Relaxed structures: Pnma BaCO3(001) on Fd-3m Si(110)

3 cells of BaCO3(001) on 5 of Si(110), with [010] along [001]; the film is strained by +2.1% and +2.0% in the plane and −1.9% along its normal. The learned potential PET-MAD placed the film on the substrate, for up to three pairs of terminations. DFT then relaxed up to 6 Å on each side of the interface, with the rest of the substrate held and the rest of the film rigid, and the same atoms of each slab alone.

The interface (30 Ba, 30 C, 10 H, 90 O and 120 Si atoms), relaxed in r2SCAN+rVV10:
280
Lattice="0 5.431 0 -19.2015 0 0 0 0 60.48" pbc="T T F"
H -19.193 2.223 7.452
H -15.353 2.223 7.452
H -11.513 2.223 7.452
H -7.673 2.223 7.452
H -3.832 2.223 7.452
H -17.27 4.58 7.452
H -13.43 4.58 7.452
H -9.589 4.58 7.452
H -5.749 4.58 7.452
H -1.909 4.58 7.452
Si -17.274 0.02 8.668
Si -13.434 0.02 8.668
Si -9.593 0.02 8.668
Si -5.753 0.02 8.668
Si -1.913 0.02 8.668
Si -19.193 1.355 8.669
Si -15.353 1.355 8.669
Si -11.513 1.355 8.669
Si -7.672 1.355 8.669
Si -3.832 1.355 8.669
Si -19.196 2.723 10.568
Si -15.355 2.723 10.568
Si -11.515 2.723 10.568
Si -7.675 2.723 10.568
Si -3.834 2.723 10.568
Si -17.275 4.077 10.567
Si -13.434 4.077 10.567
Si -9.594 4.077 10.567
Si -5.754 4.077 10.567
Si -1.913 4.077 10.567
Si -17.279 0.004 12.482
Si -13.439 0.004 12.482
Si -9.598 0.004 12.482
Si -5.758 0.004 12.482
Si -1.918 0.004 12.482
Si -19.198 1.359 12.481
Si -15.357 1.359 12.481
Si -11.517 1.359 12.481
Si -7.677 1.359 12.481
Si -3.836 1.359 12.481
Si -15.361 2.716 14.396
Si -11.521 2.716 14.396
Si -7.681 2.716 14.396
Si -3.84 2.716 14.396
Si 0 2.716 14.396
Si -17.281 4.073 14.396
Si -13.441 4.073 14.396
Si -9.601 4.073 14.396
Si -5.76 4.073 14.396
Si -1.92 4.073 14.396
Si -17.281 0 16.316
Si -13.441 0 16.316
Si -9.601 0 16.316
Si -5.76 0 16.316
Si -1.92 0 16.316
Si -15.361 1.358 16.316
Si -11.521 1.358 16.316
Si -7.681 1.358 16.316
Si -3.84 1.358 16.316
Si 0 1.358 16.316
Si -15.361 2.716 18.236
Si -11.521 2.716 18.236
Si -7.681 2.716 18.236
Si -3.84 2.716 18.236
Si 0 2.716 18.236
Si -17.281 4.073 18.236
Si -13.441 4.073 18.236
Si -9.601 4.073 18.236
Si -5.76 4.073 18.236
Si -1.92 4.073 18.236
Si -17.281 0 20.156
Si -13.441 0 20.156
Si -9.601 0 20.156
Si -5.76 0 20.156
Si -1.92 0 20.156
Si -15.361 1.358 20.156
Si -11.521 1.358 20.156
Si -7.681 1.358 20.156
Si -3.84 1.358 20.156
Si 0 1.358 20.156
Si -15.361 2.716 22.076
Si -11.521 2.716 22.076
Si -7.681 2.716 22.076
Si -3.84 2.716 22.076
Si 0 2.716 22.076
Si -17.281 4.073 22.076
Si -13.441 4.073 22.076
Si -9.601 4.073 22.076
Si -5.76 4.073 22.076
Si -1.92 4.073 22.076
Si -17.281 0 23.996
Si -13.441 0 23.996
Si -9.601 0 23.996
Si -5.76 0 23.996
Si -1.92 0 23.996
Si -15.361 1.358 23.996
Si -11.521 1.358 23.996
Si -7.681 1.358 23.996
Si -3.84 1.358 23.996
Si 0 1.358 23.996
Si -19.199 2.712 25.925
Si -15.367 2.726 25.923
Si -11.517 2.724 25.919
Si -7.685 2.716 25.926
Si -3.841 2.728 25.916
Si -17.286 4.085 25.938
Si -13.441 4.09 25.932
Si -9.6 4.083 25.933
Si -5.766 4.088 25.934
Si -1.916 4.081 25.926
Si -15.388 1.317 27.845
Si -11.491 1.323 27.844
Si -3.833 1.312 27.827
Si -13.437 0.016 27.86
Si -19.198 1.308 27.854
Si -7.706 1.309 27.853
Si -17.288 5.365 27.92
Si -9.606 5.355 27.917
Si -5.767 5.417 27.881
Si -1.921 5.388 27.882
Si -19.186 3.11 29.308
Si -15.41 3.083 29.335
Si -11.452 3.11 29.314
Si -7.721 3.099 29.321
Si -3.815 3.073 29.313
Si -13.436 4.187 29.855
Si -5.753 4.192 29.912
Si -1.919 4.23 29.972
Si -17.292 4.254 30.057
Si -9.586 4.282 30.081
O -14.301 3.033 32.691
O -7.876 3.018 32.659
O -1.394 2.986 32.653
Ba -6.902 0.314 32.818
Ba -0.424 0.295 32.806
Ba -13.285 0.347 32.872
O -17.711 1.898 33.548
O -11.338 1.926 33.541
O -4.959 1.901 33.548
O -17.714 4.145 33.583
O -4.975 4.15 33.587
O -11.356 4.172 33.583
C -8.047 3.022 33.924
C -1.597 2.998 33.914
C -14.457 3.04 33.956
C -17.665 3.011 34.189
C -11.287 3.038 34.185
C -4.895 3.015 34.187
O -14.517 1.927 34.626
O -8.103 1.909 34.593
O -1.665 1.886 34.581
O -8.102 4.14 34.585
O -1.671 4.119 34.566
O -14.49 4.157 34.62
Ba -16.555 0.311 35.538
Ba -10.151 0.318 35.525
Ba -3.742 0.301 35.51
O -17.553 2.995 35.484
O -11.151 3.014 35.477
O -4.736 2.995 35.477
Ba -13.422 3.007 36.987
Ba -7.02 3.004 36.974
Ba -0.626 3.002 36.977
O -18.811 0.26 37.062
O -12.406 0.26 37.062
O -6.001 0.259 37.061
O -15.317 1.362 37.892
O -8.916 1.362 37.892
O -2.516 1.362 37.892
O -15.725 4.602 37.867
O -9.324 4.602 37.867
O -2.924 4.602 37.867
C -18.728 0.262 38.346
C -12.328 0.262 38.346
C -5.927 0.262 38.346
C -15.531 0.263 38.537
C -9.131 0.263 38.537
C -2.73 0.263 38.537
O -18.518 1.361 38.988
O -12.118 1.361 38.988
O -5.717 1.361 38.988
O -18.919 4.599 39.016
O -12.518 4.599 39.016
O -6.118 4.599 39.016
O -15.59 0.258 39.826
O -9.189 0.258 39.826
O -2.789 0.258 39.826
Ba -16.618 2.983 39.888
Ba -10.218 2.983 39.888
Ba -3.817 2.983 39.888
Ba -13.35 0.27 41.369
Ba -6.949 0.27 41.369
Ba -0.548 0.27 41.369
O -14.377 3.002 41.43
O -7.977 3.002 41.43
O -1.576 3.002 41.43
O -17.437 4.086 42.24
O -11.037 4.086 42.24
O -4.636 4.086 42.24
O -17.855 1.896 42.268
O -11.454 1.896 42.268
O -5.054 1.896 42.268
C -14.438 2.994 42.719
C -8.037 2.994 42.719
C -1.637 2.994 42.719
C -17.639 2.995 42.91
C -11.239 2.995 42.91
C -4.838 2.995 42.91
O -14.649 1.894 43.36
O -8.248 1.894 43.36
O -1.847 1.894 43.36
O -14.245 4.085 43.391
O -7.845 4.085 43.391
O -1.444 4.085 43.391
O -17.578 3 44.2
O -11.178 3 44.2
O -4.777 3 44.2
Ba -16.549 0.273 44.263
Ba -10.148 0.273 44.263
Ba -3.748 0.273 44.263
Ba -13.417 2.986 45.743
Ba -7.016 2.986 45.743
Ba -0.616 2.986 45.743
O -18.79 0.257 45.804
O -12.39 0.257 45.804
O -5.989 0.257 45.804
O -15.317 1.362 46.641
O -8.916 1.362 46.641
O -2.516 1.362 46.641
O -15.725 4.602 46.616
O -9.324 4.602 46.616
O -2.924 4.602 46.616
C -18.728 0.262 47.094
C -12.328 0.262 47.094
C -5.927 0.262 47.094
C -15.531 0.263 47.285
C -9.131 0.263 47.285
C -2.73 0.263 47.285
O -18.518 1.361 47.737
O -12.118 1.361 47.737
O -5.717 1.361 47.737
O -18.919 4.599 47.765
O -12.518 4.599 47.765
O -6.118 4.599 47.765
O -15.61 0.262 48.568
O -9.209 0.262 48.568
O -2.809 0.262 48.568
Ba -16.626 3.002 48.653
Ba -10.226 3.002 48.653
Ba -3.825 3.002 48.653
Ba -13.349 0.304 50.093
Ba -6.948 0.304 50.093
Ba -0.548 0.304 50.093
O -14.331 3.01 50.134
O -7.93 3.01 50.134
O -1.53 3.01 50.134
O -17.7 1.893 51.069
O -11.3 1.893 51.069
O -4.899 1.893 51.069
O -17.682 4.123 51.054
O -11.281 4.123 51.054
O -4.881 4.123 51.054
C -14.495 3.018 51.421
C -8.095 3.018 51.421
C -1.694 3.018 51.421
C -17.62 3.012 51.728
C -11.219 3.012 51.728
C -4.819 3.012 51.728
O -14.584 1.898 52.047
O -8.184 1.898 52.047
O -1.783 1.898 52.047
O -14.555 4.146 52.037
O -8.154 4.146 52.037
O -1.754 4.146 52.037
Ba -16.469 0.292 52.797
Ba -10.068 0.292 52.797
Ba -3.668 0.292 52.797
O -17.415 3.018 52.981
O -11.014 3.018 52.981
O -4.614 3.018 52.981

The strained slab of Pnma BaCO3(001) alone (30 Ba, 30 C and 90 O atoms), relaxed in r2SCAN+rVV10:
150
Lattice="0 5.431 0 -19.2015 0 0 0 0 33.6" pbc="T T F"
O -14.214 3.017 6.644
O -7.814 3.017 6.644
O -1.413 3.017 6.644
Ba -13.269 0.292 6.81
Ba -6.869 0.292 6.81
Ba -0.468 0.292 6.81
O -17.762 1.889 7.557
O -11.361 1.889 7.557
O -4.961 1.889 7.557
O -17.754 4.14 7.572
O -11.354 4.14 7.572
O -4.953 4.14 7.572
C -14.41 3.011 7.9
C -8.009 3.011 7.9
C -1.609 3.011 7.901
C -17.688 3.009 8.185
C -11.287 3.01 8.185
C -4.887 3.01 8.185
O -14.481 1.89 8.561
O -8.08 1.891 8.561
O -1.68 1.89 8.561
O -14.475 4.125 8.573
O -8.074 4.125 8.573
O -1.674 4.125 8.573
Ba -16.543 0.301 9.513
Ba -10.142 0.301 9.513
Ba -3.742 0.301 9.513
O -17.533 3.001 9.475
O -11.132 3.001 9.475
O -4.732 3.001 9.475
O -18.802 0.253 11.046
O -12.401 0.253 11.046
O -6.001 0.253 11.046
Ba -13.418 2.997 10.96
Ba -7.018 2.997 10.96
Ba -0.617 2.997 10.96
O -15.311 1.355 11.877
O -8.911 1.355 11.877
O -2.51 1.355 11.877
O -15.719 4.596 11.852
O -9.319 4.596 11.852
O -2.918 4.596 11.852
C -18.723 0.255 12.33
C -12.322 0.255 12.33
C -5.922 0.255 12.33
C -15.526 0.257 12.521
C -9.125 0.257 12.521
C -2.725 0.257 12.521
O -18.513 1.354 12.973
O -12.112 1.354 12.973
O -5.712 1.354 12.973
O -18.913 4.593 13.001
O -12.513 4.593 13.001
O -6.112 4.593 13.001
O -15.584 0.252 13.811
O -9.184 0.252 13.811
O -2.783 0.252 13.811
Ba -16.613 2.977 13.873
Ba -10.212 2.977 13.873
Ba -3.812 2.977 13.873
Ba -13.344 0.264 15.353
Ba -6.943 0.264 15.353
Ba -0.543 0.264 15.353
O -14.372 2.995 15.414
O -7.971 2.995 15.414
O -1.571 2.995 15.414
O -17.431 4.08 16.224
O -11.031 4.08 16.224
O -4.63 4.08 16.224
O -17.849 1.889 16.253
O -11.449 1.889 16.253
O -5.048 1.889 16.253
C -14.432 2.988 16.704
C -8.032 2.988 16.704
C -1.631 2.988 16.704
C -17.634 2.988 16.895
C -11.233 2.988 16.895
C -4.833 2.988 16.895
O -14.643 1.887 17.345
O -8.242 1.887 17.345
O -1.842 1.887 17.345
O -14.24 4.079 17.376
O -7.839 4.079 17.376
O -1.439 4.079 17.376
Ba -16.543 0.267 18.248
Ba -10.143 0.267 18.248
Ba -3.742 0.267 18.248
O -17.573 2.993 18.185
O -11.172 2.993 18.185
O -4.772 2.993 18.185
Ba -13.411 2.979 19.728
Ba -7.011 2.979 19.728
Ba -0.61 2.979 19.728
O -18.785 0.25 19.789
O -12.384 0.25 19.789
O -5.984 0.25 19.789
O -15.311 1.355 20.626
O -8.911 1.355 20.626
O -2.51 1.355 20.626
O -15.719 4.596 20.601
O -9.319 4.596 20.601
O -2.918 4.596 20.601
C -18.723 0.255 21.079
C -12.322 0.255 21.079
C -5.922 0.255 21.079
C -15.526 0.257 21.27
C -9.125 0.257 21.27
C -2.725 0.257 21.27
O -18.513 1.354 21.722
O -12.112 1.354 21.722
O -5.712 1.354 21.722
O -18.913 4.593 21.749
O -12.513 4.593 21.749
O -6.112 4.593 21.749
O -15.604 0.255 22.553
O -9.204 0.255 22.553
O -2.803 0.255 22.553
Ba -16.621 2.996 22.637
Ba -10.22 2.996 22.637
Ba -3.82 2.996 22.637
Ba -13.343 0.297 24.078
Ba -6.943 0.297 24.078
Ba -0.542 0.297 24.078
O -14.325 3.004 24.118
O -7.924 3.004 24.118
O -1.524 3.004 24.118
O -17.676 4.117 25.038
O -11.276 4.117 25.038
O -4.875 4.117 25.038
O -17.695 1.887 25.054
O -11.294 1.887 25.054
O -4.894 1.887 25.054
C -14.49 3.011 25.405
C -8.089 3.011 25.405
C -1.689 3.011 25.405
C -17.614 3.005 25.713
C -11.214 3.005 25.713
C -4.813 3.005 25.713
O -14.579 1.892 26.031
O -8.178 1.892 26.031
O -1.778 1.892 26.031
O -14.549 4.139 26.021
O -8.149 4.139 26.021
O -1.748 4.139 26.021
Ba -16.463 0.286 26.782
Ba -10.063 0.286 26.782
Ba -3.662 0.286 26.782
O -17.409 3.012 26.966
O -11.008 3.012 26.966
O -4.608 3.012 26.966
